Relaxed structures: amorphous Cu66B17Ni17

A learned potential made each cell by melting and quenching, and DFT then relaxed it at 0 K.

A cell of the glass, with its volume free (B17Cu65Ni17), relaxed in r2SCAN:
99
Lattice="10.1711 0 0 0 10.1711 0 0 0 10.1711" pbc="T T T"
Cu 3.604 0.36 0.046
B 7.817 9.848 0.054
Cu 0.893 1.163 0.166
Cu 3.769 3.78 0.301
Cu 7.314 6.02 0.403
B 9.169 0.687 0.499
Cu 6.532 3.299 0.53
Ni 9.858 8.949 0.657
Cu 6.081 0.691 0.769
Cu 4.945 5.888 0.79
Cu 3.99 8.134 1.04
Cu 2.555 5.827 1.196
Cu 6.731 8.412 1.154
Cu 9.412 2.548 1.601
Cu 2.023 9.713 1.699
Cu 4.422 2.055 1.885
Cu 1.909 2.569 1.857
Cu 0.448 4.817 1.889
B 4.287 9.962 1.923
Ni 8.144 0.144 2.1
B 0.027 0.625 2.061
Cu 8.158 4.638 2.1
Cu 0.882 7.309 2.106
Cu 5.657 4.276 2.347
Cu 8.691 7.213 2.388
B 5.237 8.654 2.678
Ni 7.193 2.41 2.801
Cu 6.393 6.543 2.799
Ni 3.382 4.242 2.872
Ni 5.769 0.415 3.137
Cu 4.022 6.705 3.204
Ni 10.085 9.197 3.164
Ni 7.071 8.689 3.648
Cu 3.568 0.558 3.744
Ni 1.334 0.971 3.677
B 8.733 3.431 3.709
Cu 1.793 5.864 3.727
B 2.911 2.544 3.773
Cu 2.306 8.499 3.802
Ni 9.271 1.568 3.89
B 7.505 0.675 3.96
Cu 9.535 5.378 4.015
Cu 1.022 3.423 4.101
B 4.965 4.833 4.135
Ni 4.952 2.823 4.254
Cu 7.14 4.729 4.338
Ni 4.684 8.718 4.595
Cu 0.325 7.526 4.945
B 0.796 9.601 4.877
Cu 8.092 6.977 5.129
Cu 8.79 9.617 5.112
Cu 7.291 2.447 5.196
Cu 3.256 4.418 5.301
Cu 5.425 6.5 5.29
Ni 6.384 0.084 5.539
B 6.524 8.257 5.482
B 4.415 0.3 5.672
Ni 3.198 1.924 5.724
Cu 3 7.052 5.66
Cu 9.405 3.488 5.801
Cu 0.864 5.439 5.95
Cu 0.396 1.211 6.015
Ni 2.456 9.748 5.999
Cu 5.729 4.329 6.23
Cu 5.585 1.985 6.787
Cu 1.569 3.333 6.924
Cu 0.179 9.033 6.859
Cu 8.146 1.108 6.992
B 2.597 5.339 6.986
Cu 5.137 8.501 6.956
Cu 7.753 8.755 7.08
B 2.053 1.241 7.195
Cu 6.883 6.356 7.301
Cu 9.326 6.85 7.381
Cu 7.669 3.556 7.644
Cu 3.965 0.528 7.738
Cu 3.908 3.707 7.659
Ni 4.158 6.228 7.742
Cu 1.614 7.191 7.701
Cu 10.024 4.675 8.023
Cu 9.991 2.212 8.263
Cu 1.636 9.916 8.559
Cu 6.308 10.012 8.631
B 8.202 5.531 8.729
Cu 3.585 8.532 8.695
Ni 9.245 10.051 8.783
Cu 5.85 4.728 8.872
B 0.103 8.311 8.898
Cu 2.542 2.206 8.966
Cu 2.285 5.188 9
Cu 5.155 2.134 9.185
Cu 5.707 7.459 9.216
Cu 8.125 7.904 9.317
Cu 7.807 1.766 9.438
B 3.612 6.724 9.613
Ni 8.677 4.068 9.917
Cu 0.893 3.636 10.063
Cu 9.94 6.297 10.055
Cu 1.767 7.813 10.091

A cell of the glass, with its volume free (B17Cu67Ni17), relaxed in r2SCAN:
101
Lattice="10.2218 0 0 0 10.2218 0 0 0 10.2218" pbc="T T T"
Cu 2.459 6.564 0.167
Ni 6.151 1.348 0.331
Cu 0.532 4.889 0.294
Cu 6.339 4.615 0.431
Cu 1.475 8.694 0.353
Cu 1.188 2.554 0.491
Ni 4.911 6.86 0.618
Cu 5.339 9.284 0.662
Cu 3.638 2.403 0.8
B 9.896 9.571 0.826
Cu 7.782 9.271 0.885
Cu 9.004 3.119 0.953
Cu 10.002 7.135 1.237
B 8.932 5.322 1.315
Cu 7.4 6.738 1.313
Cu 4.135 4.749 1.365
B 7.609 1.711 1.582
Cu 1.672 0.604 1.668
Cu 3.313 8.532 1.907
Ni 9.273 0.689 2.078
Cu 2.1 4.011 2.09
Cu 4.368 0.618 2.221
Cu 5.753 2.795 2.269
Ni 7.594 4.476 2.441
Cu 2.033 6.344 2.552
Cu 6.083 8.297 2.575
Ni 10.19 4.857 2.653
B 5.658 4.956 2.699
Cu 0.756 8.948 2.722
B 8.682 6.211 2.946
Cu 6.77 0.434 2.993
Cu 0.378 2.543 2.961
Cu 4.414 6.644 3.126
Cu 8.585 8.482 3.075
Cu 2.731 2.059 3.288
B 2.691 10.015 3.341
Cu 8.241 2.479 3.547
Ni 6.733 6.341 3.727
Ni 3.955 4.337 3.867
Cu 0.226 6.99 4.027
Cu 4.637 9.331 4.104
Cu 0.923 0.609 4.31
Cu 2.526 8.057 4.267
Cu 4.809 1.877 4.392
Cu 6.347 3.958 4.476
B 3.003 6.021 4.525
Cu 8.801 0.298 4.581
Cu 1.39 4.758 4.619
Cu 8.849 4.794 4.593
B 8.437 6.92 4.586
Cu 6.882 8.557 4.913
Cu 3.033 0.381 5.351
Cu 6.887 1.595 5.422
Cu 10.072 2.861 5.373
Cu 2.617 2.935 5.577
B 4.664 3.677 5.628
Cu 4.811 5.93 5.643
B 7.976 3.35 5.743
Cu 9.081 8.405 5.84
Cu 7.266 5.837 6.041
Cu 1.282 8.938 6.123
Cu 10.101 6.19 6.222
B 7.764 0.006 6.324
Cu 5.497 10.017 6.275
Ni 2.317 6.406 6.351
Cu 3.799 8.322 6.373
Cu 1.137 1.466 6.847
Ni 6.307 3.544 6.835
Cu 4.418 1.977 6.865
Cu 8.611 1.881 7.127
Cu 6.006 7.592 7.058
Cu 1.23 4.208 7.255
Cu 8.827 4.404 7.334
Cu 3.831 4.459 7.374
Cu 9.781 10.029 7.471
B 0.056 7.973 7.585
Ni 2.981 0.104 7.665
Cu 8.403 6.957 7.824
Ni 7.598 9.256 7.917
Ni 6.428 1.173 8.062
B 2.358 5.744 8.229
Cu 6.292 5.441 8.348
Cu 2.084 8.18 8.313
Ni 4.093 6.767 8.463
Ni 0.527 6.315 8.556
Ni 4.928 9.218 8.553
B 4.527 1.021 8.711
Cu 2.607 2.233 8.65
Cu 10.121 2.825 8.776
Cu 5.019 3.124 9.093
Cu 7.543 3.125 9.09
Cu 0.843 0.514 9.381
Ni 9.515 8.487 9.425
B 6.633 9.977 9.425
Cu 6.737 7.683 9.466
Ni 2.713 4.371 9.588
B 4.576 5.168 9.583
Cu 8.529 5.41 9.597
Cu 8.593 0.9 9.701
B 3.728 8.229 9.902
Cu 3.277 0.117 10.088

A cell of the glass, with its volume free (B17Cu65Ni17), relaxed in r2SCAN:
99
Lattice="10.1518 0 0 0 10.1518 0 0 0 10.1518" pbc="T T T"
Ni 1.385 5.777 0.16
Cu 5.055 0.521 0.423
Cu 6.483 5.62 0.394
Cu 1.916 0.56 0.475
Cu 3.932 6.421 0.51
Ni 0.771 8.27 0.48
Ni 1.959 3.486 0.739
Cu 3.332 8.764 0.728
Cu 7.689 1.666 0.842
Cu 10.095 2.074 0.79
Ni 8.432 7.766 0.794
Ni 4.43 4.012 0.917
Cu 5.807 7.987 0.858
B 8.489 3.73 0.963
Cu 9.334 9.989 1.121
B 10.001 6.612 1.157
B 2.796 5.051 1.597
B 5.385 2.201 1.717
Ni 0.086 4.594 1.811
Cu 6.989 9.836 1.933
Cu 3.218 2.025 2.039
Ni 6.754 3.69 1.978
B 1.633 9.123 1.95
Cu 2.044 6.915 2.227
Cu 8.178 5.674 2.292
B 1.011 2.773 2.46
B 2.935 10.127 2.46
Cu 5.525 5.89 2.559
Ni 0.942 0.787 2.727
Ni 4.802 0.435 2.832
Cu 8.939 2.684 2.783
Cu 9.947 8.124 2.811
Cu 7.185 7.748 2.895
Cu 4.288 8.119 2.953
Cu 6.738 1.669 3.33
Cu 4.6 3.685 3.265
Ni 2.013 4.231 3.253
Cu 8.883 0.292 3.698
B 6.148 9.458 3.823
Ni 2.001 8.987 3.906
Cu 9.578 4.614 4.148
Cu 3.579 5.909 4.111
Cu 2.775 1.203 4.341
Cu 6.95 4.873 4.391
Cu 1.172 6.549 4.467
Cu 8.688 6.765 4.486
Cu 0.488 2.343 4.567
B 0.721 0.256 4.657
Cu 5.784 7.25 4.702
B 3.073 7.679 4.931
Cu 4.384 9.485 5.006
Cu 8.114 2.627 5.058
Cu 7.711 8.821 5.093
Cu 3.281 3.553 5.243
Cu 5.625 2.866 5.262
Cu 0.064 8.653 5.44
Cu 6.428 0.646 5.592
Cu 1.088 4.377 5.757
Cu 4.937 5.247 6.01
Cu 8.968 0.572 6.156
Cu 3.967 1.353 6.423
B 6.662 4.218 6.405
Ni 2.428 8.88 6.445
Cu 1.43 0.908 6.499
Cu 8.661 4.466 6.487
Cu 7.176 6.482 6.538
Cu 9.908 6.456 6.49
Cu 4.373 7.533 6.599
Cu 2.416 6.142 6.705
Cu 9.937 2.581 6.995
Cu 6.373 8.835 7.104
B 4.328 9.522 7.11
Cu 7.317 2.317 7.339
B 0.99 7.84 7.27
Cu 2.421 3.106 7.352
Ni 8.763 8.665 7.423
Cu 4.938 3.358 7.596
B 8.697 5.764 8.111
Cu 5.545 0.809 8.183
Cu 0.575 4.731 8.161
Ni 6.989 4.667 8.306
Cu 5.115 6.286 8.397
Cu 0.796 9.541 8.429
Cu 3.047 0.222 8.482
Cu 8.979 0.81 8.712
Ni 10.029 7.147 8.768
Cu 2.49 7.506 8.776
Cu 1.101 1.984 8.893
Cu 3.138 4.82 8.879
Cu 7.36 7.241 8.885
Cu 4.804 8.623 8.939
Ni 8.765 3.173 9.17
B 5.2 4.527 9.351
B 9.173 8.848 9.405
Cu 3.601 2.321 9.485
Cu 7.185 9.621 9.593
Cu 6.112 2.734 9.707
B 0.236 3.966 10.032
Ni 8.899 5.407 10.06

A cell of the glass, with its volume free (B17Cu67Ni17), relaxed in r2SCAN:
101
Lattice="10.2319 0 0 0 10.2319 0 0 0 10.2319" pbc="T T T"
Cu 7.315 2.955 0.427
B 9.055 7.83 0.429
Cu 10.178 5.947 0.582
Cu 2.997 8.805 0.597
Cu 5.503 4.879 0.846
Ni 5.373 9.867 0.797
B 3.61 0.641 0.921
Cu 3.633 6.424 0.926
B 8.775 4.411 0.992
Ni 7.793 6.27 0.978
Cu 0.366 9.052 0.958
Cu 0.003 1.277 1.15
Cu 4.993 2.296 1.24
Cu 0.692 3.666 1.157
Cu 7.586 0.802 1.467
Cu 3.231 4.167 1.487
Ni 5.691 7.353 1.564
Ni 1.578 7.146 1.801
Cu 2.391 1.979 1.94
Cu 7.567 8.71 2.02
Cu 8.873 2.668 2.532
Cu 7.09 4.231 2.475
Cu 9.541 7.483 2.567
B 5.583 9.141 2.584
Cu 1.915 9.91 2.613
Ni 9.569 5.038 2.731
Cu 4.365 0.566 2.849
Cu 3.686 8.145 2.839
Cu 9.397 9.971 3.106
Ni 5.124 5.49 3.2
Cu 6.461 1.996 3.345
Cu 2.849 5.817 3.284
B 0.815 6.151 3.332
Ni 0.582 1.64 3.555
Cu 4.113 3.114 3.602
Cu 1.484 3.873 3.577
Cu 7.535 6.24 3.608
Cu 5.804 7.738 3.996
B 8.237 8.31 3.96
Cu 1.279 8.075 4.16
Cu 6.959 9.986 4.293
B 0.944 10.147 4.467
Cu 2.749 1.261 4.666
B 4.914 1.339 4.732
Cu 8.695 4.111 4.657
Cu 6.198 3.953 4.813
Cu 4.496 9.493 4.839
Cu 8.591 1.601 4.858
Cu 9.503 6.591 4.933
B 0.159 2.868 4.994
Cu 3.462 7.279 5.168
Cu 1.475 5.718 5.336
Cu 3.732 4.802 5.388
Cu 9.371 9.392 5.505
Cu 5.679 6.186 5.755
Cu 7.478 7.805 5.774
Ni 0.579 1.11 5.967
Ni 6.379 1.67 6.005
Cu 2.259 9.409 6.021
B 7.711 3.115 6.147
Ni 1.709 3.343 6.074
Cu 4.129 2.589 6.232
Cu 0.605 7.699 6.723
Ni 9.628 3.171 6.822
Cu 7.932 5.091 6.841
Cu 4.384 0.336 6.903
B 8.905 6.854 6.951
Cu 4.801 8.113 6.993
Cu 5.6 4.255 7.149
Cu 6.691 9.662 7.138
Cu 8.664 0.87 7.339
Cu 2.713 6.636 7.403
Cu 0.314 5.361 7.496
Cu 2.355 1.492 7.646
Cu 3.104 4.173 7.78
Cu 8.778 8.667 7.837
B 5.632 1.69 7.89
Cu 0.649 9.839 7.945
Ni 7.341 2.807 8.03
Ni 6.74 7.003 7.954
B 1.098 3.493 8.054
Cu 2.964 9.095 8.354
Cu 0.249 1.808 8.845
Cu 4.596 5.722 8.826
B 5.35 9.659 8.759
Cu 8.903 6.519 8.955
Cu 5.022 3.23 9.236
Cu 7.07 4.892 9.21
Ni 6.76 0.834 9.301
Ni 4.21 0.945 9.293
B 8.532 1.924 9.348
Cu 0.965 7.66 9.272
Ni 9.374 3.869 9.374
B 2.996 7.209 9.359
Ni 4.856 7.955 9.529
Cu 1.941 5.316 9.595
Cu 2.44 2.854 9.769
Cu 7.219 8.568 9.821
Cu 9.048 10.152 9.762
B 6.276 6.641 9.939
Cu 1.845 0.458 10.03

A cell of the glass, with its volume free (B17Cu65Ni17), relaxed in r2SCAN:
99
Lattice="10.1575 0 0 0 10.1575 0 0 0 10.1575" pbc="T T T"
B 6.23 3.042 0.084
Ni 9.805 3.818 0.242
Cu 4.191 6.043 0.191
Cu 8.502 7.467 0.34
Cu 1.344 0.021 0.42
Cu 8.085 2.051 0.627
Ni 4.476 3.682 0.632
Cu 0.74 6.19 0.843
Cu 2.436 8.023 0.803
Cu 2.019 4.025 0.861
Cu 8.848 9.906 1.155
Cu 2.878 1.825 1.286
Cu 6.466 6.468 1.411
Cu 6.376 8.974 1.452
Cu 4.01 9.842 1.483
Cu 5.829 1.445 1.641
Cu 0.245 1.842 1.659
B 8.554 3.618 1.812
Ni 6.479 3.96 1.922
Cu 8.746 5.632 1.882
B 4.88 5.298 2.052
Cu 4.36 7.468 2.119
Cu 0.364 8.353 2.088
Cu 2.732 5.693 2.35
Cu 8.22 7.903 2.731
Cu 1.904 0.072 2.835
Cu 8.078 1.914 2.999
Cu 4.171 3.744 3.063
Cu 10.022 3.875 3.218
Cu 2.012 2.852 3.347
B 7.899 4.135 3.314
Cu 3.956 1.268 3.42
Cu 0.441 6.137 3.397
Ni 9.003 9.898 3.617
Cu 6.377 10.029 3.582
Cu 6.115 7.496 3.742
Cu 2.208 7.723 3.712
Cu 4.137 9.088 3.875
Cu 5.986 2.395 4.035
Cu 0.055 1.643 4.1
Cu 6.129 4.815 4.259
Cu 8.165 6.086 4.308
Cu 4.224 6.234 4.322
B 0.703 9.8 4.356
Cu 2.237 4.928 4.7
Ni 10.039 8.036 4.721
Cu 7.613 1.017 5.21
Cu 8.361 3.739 5.24
Cu 3.81 2.901 5.29
Cu 2.043 1.268 5.406
B 1.211 6.669 5.391
Ni 7.539 8.325 5.399
Cu 4.813 0.635 5.618
Cu 0.625 3.403 5.608
Cu 2.371 9.166 5.696
Ni 9.907 0.196 6.021
Cu 5.001 8.217 5.964
Cu 9.559 5.833 6.235
Ni 2.917 6.89 6.213
Cu 6.196 3.289 6.325
Cu 6.464 6.2 6.379
B 9.172 8.525 6.361
Cu 4.261 4.847 6.467
B 6.413 1.246 6.921
B 0.424 1.828 7.05
Cu 8.418 2.123 7.123
Cu 1.574 5.166 7.112
Ni 0.738 7.768 7.104
B 3.333 0.467 7.225
Ni 7.746 9.89 7.243
Cu 2.347 2.68 7.353
B 6.526 8.209 7.407
Cu 7.905 4.625 7.608
Ni 4.614 2.075 7.683
Ni 1.358 0.237 7.844
Ni 8.385 7.608 7.838
B 9.688 9.308 7.826
Ni 5.335 9.854 7.84
Ni 10.12 3.557 7.946
Cu 4.511 6.693 7.986
Cu 3.067 8.634 7.995
Cu 5.63 4.392 8.561
Cu 3.211 4.489 8.753
Ni 6.742 1.618 8.883
Cu 9.674 5.896 8.872
B 8.52 2.987 9.014
Cu 2.083 6.64 8.97
Cu 9.375 0.821 9.061
Cu 6.602 6.676 9.08
B 1.119 4.616 9.214
Ni 3.449 0.57 9.261
B 3.412 2.583 9.437
Cu 7.183 9.24 9.416
Cu 1.327 2.208 9.498
Cu 0.311 8.38 9.481
B 4.956 1.856 9.819
Cu 4.741 8.347 9.819
B 5.415 0.149 9.95
Cu 7.603 4.687 10.037

A cell of the glass, with its volume free (B17Cu67Ni17), relaxed in r2SCAN:
101
Lattice="10.2322 0 0 0 10.2322 0 0 0 10.2322" pbc="T T T"
Ni 7.596 3.115 0.12
B 8.837 4.745 0.249
Cu 0.727 5.512 0.368
Ni 3.272 2.758 0.527
Cu 2.533 9.282 0.465
B 5.092 9.704 0.505
B 8.05 0.196 0.568
Cu 6.578 8.115 0.555
B 4.404 8.04 0.719
Cu 0.065 10.047 0.805
B 1.381 3.397 0.889
Cu 8.753 6.749 0.9
Ni 5.476 3.419 1.172
Ni 6.373 0.95 1.302
Cu 3.04 4.971 1.364
Cu 5.245 6.094 1.481
Cu 3.918 0.821 1.741
Ni 8.781 1.584 1.782
Cu 0.653 7.903 1.852
B 7.13 2.808 2.041
Ni 7.554 4.832 2.024
Cu 8.452 8.954 1.979
Cu 9.783 3.945 2.09
Ni 0.978 1.705 2.187
Ni 3.046 7.365 2.212
B 4.031 3.062 2.416
B 2.258 3.262 2.381
Cu 5.059 9.006 2.473
Cu 1.236 5.574 2.856
Cu 6.921 7.382 2.869
Cu 2.103 9.802 2.891
Cu 9.27 6.691 3.314
Cu 5.588 1.65 3.533
Cu 5.712 4.047 3.501
Cu 10.039 9.68 3.604
B 4.102 0.183 3.702
Cu 7.764 0.391 3.681
B 9.711 1.653 3.673
Ni 3.086 1.956 3.739
Cu 8.066 2.965 3.768
Cu 4.843 6.578 3.803
Cu 3.354 4.439 3.945
Cu 0.925 3.267 4.05
B 2.76 6.517 4.024
Ni 1.187 7.643 4.166
Cu 7.222 5.653 4.403
Cu 3.505 8.519 4.392
Cu 5.776 9.597 4.737
Cu 9.408 4.769 4.796
Cu 1.055 1.017 4.931
Cu 8.202 8.274 4.855
Cu 1.604 5.233 5.275
Cu 3.338 0.427 5.556
Cu 5.052 5.123 5.645
Ni 9.427 2.467 5.686
Cu 4.73 2.685 5.737
Cu 6.973 1.332 5.77
Cu 9.149 0.06 5.906
Cu 7.18 3.714 5.892
Cu 6.138 7.298 5.859
Cu 10.197 6.796 6.032
Cu 1.184 9.145 6.074
Cu 2.211 2.796 6.162
Cu 2.666 7.115 6.168
Cu 4.373 8.763 6.648
Cu 8.045 5.912 6.692
Cu 0.304 4.404 7.036
Cu 6.775 9.364 6.986
Cu 3.21 4.717 7.127
Cu 4.977 0.708 7.299
B 8.56 1.602 7.309
Ni 8.932 8.284 7.34
Cu 2.422 0.846 7.664
Cu 4.481 6.636 7.739
B 0.578 7.921 7.658
Cu 0.366 2.131 7.799
Cu 6.087 4.756 7.752
B 8.407 10.148 7.924
Cu 6.644 2.266 8.02
Cu 8.52 3.735 8.096
Cu 1.549 6.159 8.169
Cu 2.49 8.651 8.205
Cu 4.151 2.811 8.28
Cu 6.849 7.328 8.371
Cu 0.308 9.913 8.385
Cu 9.272 6.128 8.771
Cu 1.929 3.85 9.004
Ni 4.816 8.684 9.043
Ni 6.631 0.139 9.309
Ni 8.859 1.267 9.329
B 5.814 3.622 9.439
Cu 3.967 0.723 9.519
Ni 4.373 4.941 9.564
Cu 8.589 8.79 9.646
B 5.144 6.814 9.702
Cu 0.639 7.85 9.735
Cu 1.5 1.368 9.907
B 5.653 1.941 9.905
Ni 10.02 3.242 10.019
Cu 6.891 5.469 9.956
Cu 2.944 6.879 10.012
